Relaxed surfaces of CsNb8Ta13Si14N42 (P-6)

Miller indices refer to the conventional cell with roughly a = 7.8 Å, c = 18.7 Å. A slab's termination, or an adsorbate's site, needn't be the most stable one. Unless it was free, the lattice is the bulk crystal's, which may come from another functional.

A (0001) slab with O added as an adsorbate (2 Cs, 84 N, 16 Nb, 1 O, 28 Si and 26 Ta atoms), relaxed in RPBE with the first 85 atoms held:
157
Lattice="7.8689 0 0 0 13.6293 0 0 0 35.558" pbc="T T F"
Cs 0.016 0.011 7.318
N 1.678 0.32 10.083
N 6.754 1.29 10.083
N 3.935 2.269 10.081
N 1.123 3.238 10.089
N 6.182 4.214 10.086
N 3.368 5.191 10.092
N 0.559 6.165 10.09
N 5.62 7.137 10.093
N 2.81 8.116 10.094
N 7.868 9.089 10.086
N 5.06 10.063 10.088
N 2.245 11.038 10.091
N 7.309 12.018 10.084
N 4.501 12.983 10.087
Si 3.379 0.654 10.627
Si 5.616 2.604 10.621
Si 2.812 3.573 10.618
Si 7.866 4.547 10.616
Si 5.056 5.516 10.612
Si 2.245 6.491 10.612
Si 7.305 7.462 10.612
Si 4.497 8.434 10.613
Si 1.684 9.405 10.618
Si 6.742 10.374 10.622
Si 3.936 11.353 10.624
Si 0.568 1.635 10.657
Si 1.131 12.32 10.658
Si 6.174 13.304 10.658
N 3.372 0.657 12.364
N 0.576 1.618 12.378
N 5.612 2.586 12.361
N 2.817 3.556 12.361
N 0 4.539 12.356
N 5.052 5.499 12.356
N 2.239 6.503 12.357
N 7.31 7.477 12.36
N 4.512 8.442 12.357
N 1.673 9.412 12.363
N 6.755 10.384 12.363
N 3.934 11.362 12.36
N 1.115 12.322 12.379
N 6.176 13.318 12.378
Nb 7.868 0 13.649
Ta 5.062 0.97 13.626
Ta 2.244 1.945 13.625
Nb 7.309 2.927 13.635
Ta 4.498 3.9 13.614
Nb 1.679 4.867 13.626
Nb 6.748 5.835 13.624
Nb 3.935 6.815 13.623
Ta 1.13 7.783 13.612
Ta 6.175 8.76 13.613
Nb 3.376 9.742 13.629
Ta 0.563 10.715 13.624
Nb 5.612 11.682 13.637
Nb 2.815 12.65 13.639
N 3.377 0.66 15.108
N 0.575 1.626 15.118
N 5.609 2.594 15.104
N 2.818 3.56 15.101
N 0 4.542 15.115
N 5.055 5.503 15.105
N 2.239 6.5 15.105
N 7.311 7.475 15.097
N 4.51 8.441 15.106
N 1.674 9.409 15.102
N 6.752 10.376 15.104
N 3.934 11.358 15.121
N 1.121 12.319 15.119
N 6.173 13.315 15.119
Ta 0 0 16.538
Ta 5.056 0.976 16.535
Ta 2.252 1.948 16.534
Ta 7.307 2.921 16.531
Ta 4.495 3.891 16.525
Ta 1.686 4.868 16.524
Ta 6.745 5.841 16.523
Ta 3.934 6.815 16.52
Ta 1.122 7.791 16.523
Ta 6.186 8.762 16.524
Ta 3.373 9.735 16.527
Ta 0.561 10.705 16.533
Ta 5.62 11.683 16.534
Ta 2.81 12.655 16.535
N 0.004 4.546 17.934
N 5.056 5.508 17.939
N 2.239 6.494 17.936
N 7.309 7.462 17.89
N 4.506 8.433 17.942
N 3.935 11.355 17.947
N 1.121 12.318 17.95
N 3.378 0.661 17.96
N 0.574 1.627 17.951
N 5.61 2.595 17.959
N 2.82 3.56 17.953
N 1.673 9.413 17.957
N 6.756 10.376 17.959
N 6.172 13.314 17.952
Nb 0.002 0 19.43
Ta 5.068 0.97 19.446
Ta 2.24 1.945 19.442
Nb 7.315 2.93 19.433
Ta 4.496 3.907 19.44
Nb 1.681 4.868 19.423
Nb 6.759 5.853 19.429
Nb 3.94 6.811 19.421
Nb 3.366 9.747 19.433
Ta 0.564 10.72 19.45
Nb 5.616 11.685 19.435
Nb 2.816 12.651 19.43
Ta 1.125 7.769 19.458
Ta 6.171 8.747 19.459
N 7.317 7.503 20.519
N 3.376 0.663 20.69
N 0.576 1.623 20.689
N 5.61 2.601 20.69
N 2.821 3.563 20.685
N 0.007 4.551 20.698
N 5.053 5.509 20.682
N 2.25 6.501 20.69
N 4.497 8.437 20.689
N 1.668 9.416 20.696
N 6.762 10.377 20.699
N 3.942 11.351 20.698
N 1.119 12.316 20.693
N 6.172 13.32 20.692
Si 3.374 0.65 22.448
Si 0.564 1.629 22.444
Si 5.622 2.605 22.447
Si 2.809 3.575 22.444
Si 5.072 5.54 22.438
Si 4.517 8.423 22.444
Si 3.935 11.35 22.45
Si 6.184 13.303 22.447
Si 0.002 4.581 22.461
Si 2.216 6.498 22.455
Si 1.658 9.395 22.467
Si 6.76 10.351 22.471
Si 1.124 12.326 22.45
N 1.686 0.325 22.948
N 6.746 1.303 22.948
N 1.124 3.252 22.944
N 3.373 5.2 22.941
N 7.304 12.004 22.946
N 3.935 2.276 22.957
N 6.181 4.231 22.953
N 0.574 6.162 23.019
N 5.588 7.134 23.016
N 2.812 8.113 22.956
N 0.008 9.096 23.028
N 5.062 10.048 22.961
N 2.25 11.027 22.95
N 4.496 12.978 22.953
Si 7.311 7.463 23.676
O 7.211 7.44 25.252
Cs 4.692 7.128 26.238

A (0001) slab (2 Cs, 84 N, 16 Nb, 28 Si and 26 Ta atoms), relaxed in RPBE with the first 85 atoms held:
156
Lattice="7.8689 0 0 0 13.6293 0 0 0 35.558" pbc="T T F"
Cs 0.016 0.011 7.318
N 1.678 0.32 10.083
N 6.754 1.29 10.083
N 3.935 2.269 10.081
N 1.123 3.238 10.089
N 6.182 4.214 10.086
N 3.368 5.191 10.092
N 0.559 6.165 10.09
N 5.62 7.137 10.093
N 2.81 8.116 10.094
N 7.868 9.089 10.086
N 5.06 10.063 10.088
N 2.245 11.038 10.091
N 7.309 12.018 10.084
N 4.501 12.983 10.087
Si 3.379 0.654 10.627
Si 5.616 2.604 10.621
Si 2.812 3.573 10.618
Si 7.866 4.547 10.616
Si 5.056 5.516 10.612
Si 2.245 6.491 10.612
Si 7.305 7.462 10.612
Si 4.497 8.434 10.613
Si 1.684 9.405 10.618
Si 6.742 10.374 10.622
Si 3.936 11.353 10.624
Si 0.568 1.635 10.657
Si 1.131 12.32 10.658
Si 6.174 13.304 10.658
N 3.372 0.657 12.364
N 0.576 1.618 12.378
N 5.612 2.586 12.361
N 2.817 3.556 12.361
N 0 4.539 12.356
N 5.052 5.499 12.356
N 2.239 6.503 12.357
N 7.31 7.477 12.36
N 4.512 8.442 12.357
N 1.673 9.412 12.363
N 6.755 10.384 12.363
N 3.934 11.362 12.36
N 1.115 12.322 12.379
N 6.176 13.318 12.378
Nb 7.868 0 13.649
Ta 5.062 0.97 13.626
Ta 2.244 1.945 13.625
Nb 7.309 2.927 13.635
Ta 4.498 3.9 13.614
Nb 1.679 4.867 13.626
Nb 6.748 5.835 13.624
Nb 3.935 6.815 13.623
Ta 1.13 7.783 13.612
Ta 6.175 8.76 13.613
Nb 3.376 9.742 13.629
Ta 0.563 10.715 13.624
Nb 5.612 11.682 13.637
Nb 2.815 12.65 13.639
N 3.377 0.66 15.108
N 0.575 1.626 15.118
N 5.609 2.594 15.104
N 2.818 3.56 15.101
N 0 4.542 15.115
N 5.055 5.503 15.105
N 2.239 6.5 15.105
N 7.311 7.475 15.097
N 4.51 8.441 15.106
N 1.674 9.409 15.102
N 6.752 10.376 15.104
N 3.934 11.358 15.121
N 1.121 12.319 15.119
N 6.173 13.315 15.119
Ta 0 0 16.538
Ta 5.056 0.976 16.535
Ta 2.252 1.948 16.534
Ta 7.307 2.921 16.531
Ta 4.495 3.891 16.525
Ta 1.686 4.868 16.524
Ta 6.745 5.841 16.523
Ta 3.934 6.815 16.52
Ta 1.122 7.791 16.523
Ta 6.186 8.762 16.524
Ta 3.373 9.735 16.527
Ta 0.561 10.705 16.533
Ta 5.62 11.683 16.534
Ta 2.81 12.655 16.535
N 0.001 4.543 17.937
N 5.056 5.504 17.939
N 2.239 6.5 17.939
N 7.313 7.475 17.95
N 4.511 8.44 17.94
N 3.935 11.357 17.943
N 3.377 0.66 17.961
N 0.576 1.626 17.952
N 5.61 2.595 17.956
N 2.819 3.561 17.954
N 1.675 9.408 17.954
N 6.753 10.374 17.956
N 1.121 12.318 17.953
N 6.174 13.314 17.953
Nb 0.001 0 19.433
Ta 5.066 0.969 19.445
Ta 2.242 1.946 19.444
Nb 7.311 2.927 19.428
Ta 4.498 3.9 19.432
Nb 1.679 4.867 19.419
Nb 6.751 5.835 19.418
Nb 3.935 6.815 19.408
Ta 1.128 7.786 19.431
Ta 6.179 8.76 19.431
Nb 3.376 9.742 19.422
Ta 0.565 10.716 19.443
Nb 5.615 11.681 19.431
Nb 2.815 12.65 19.433
N 3.377 0.663 20.698
N 0.58 1.627 20.699
N 5.609 2.597 20.694
N 2.822 3.569 20.695
N 0 4.548 20.697
N 5.051 5.507 20.678
N 2.243 6.504 20.679
N 7.307 7.473 20.692
N 4.513 8.434 20.679
N 1.679 9.401 20.696
N 6.754 10.371 20.695
N 3.936 11.355 20.701
N 1.119 12.314 20.701
N 6.174 13.318 20.7
Si 3.372 0.647 22.445
Si 0.564 1.62 22.443
Si 5.62 2.591 22.438
Si 2.81 3.559 22.436
Si 0.003 4.539 22.433
Si 5.067 5.507 22.399
Si 2.24 6.489 22.398
Si 7.315 7.468 22.43
Si 4.504 8.449 22.399
Si 1.683 9.419 22.436
Si 6.748 10.388 22.439
Si 3.933 11.362 22.44
Si 1.123 12.331 22.444
Si 6.181 13.306 22.444
N 1.687 0.323 22.964
N 6.746 1.301 22.962
N 3.935 2.274 22.972
N 1.127 3.248 22.969
N 6.181 4.224 22.966
N 3.376 5.204 22.974
N 0.568 6.169 22.97
N 5.614 7.136 22.974
N 2.821 8.105 22.974
N 0.002 9.084 22.976
N 5.059 10.053 22.968
N 2.249 11.029 22.971
N 7.304 12.006 22.964
N 4.496 12.98 22.967
Cs 3.914 6.833 25.737
